Relaxed structures from a DFT study of gaseous GeFBr2; name: dibromofluorogermyl radical

They can include metastable forms and fragments. An ion may have rearranged or come apart. Learned potentials proposed many of the starting structures.

The neutral form of GeFBr2 (2 Br, 1 F and 1 Ge atoms, doublet), relaxed in ωB97X-D3(BJ):
4
pbc="F F F"
Ge -0.269 -0.049 0.505
F 1.147 0.849 0.954
Br -1.36 1.216 -1.062
Br 0.482 -2.016 -0.397

The cation of GeFBr2 (2 Br, 1 F and 1 Ge atoms, charge +1, singlet), relaxed in ωB97X-D3(BJ):
4
pbc="F F F"
Ge 0.032 0.027 0.038
F 0.962 0.826 1.183
Br -1.362 1.26 -1.084
Br 0.369 -2.113 -0.137

The anion of GeFBr2 (2 Br, 1 F and 1 Ge atoms, charge -1, singlet), relaxed in ωB97X-D3(BJ):
4
pbc="F F F"
Ge 0.617 0.253 -0.552
F 0.959 0.797 1.128
Br -1.72 1.049 -0.611
Br 0.144 -2.098 0.035
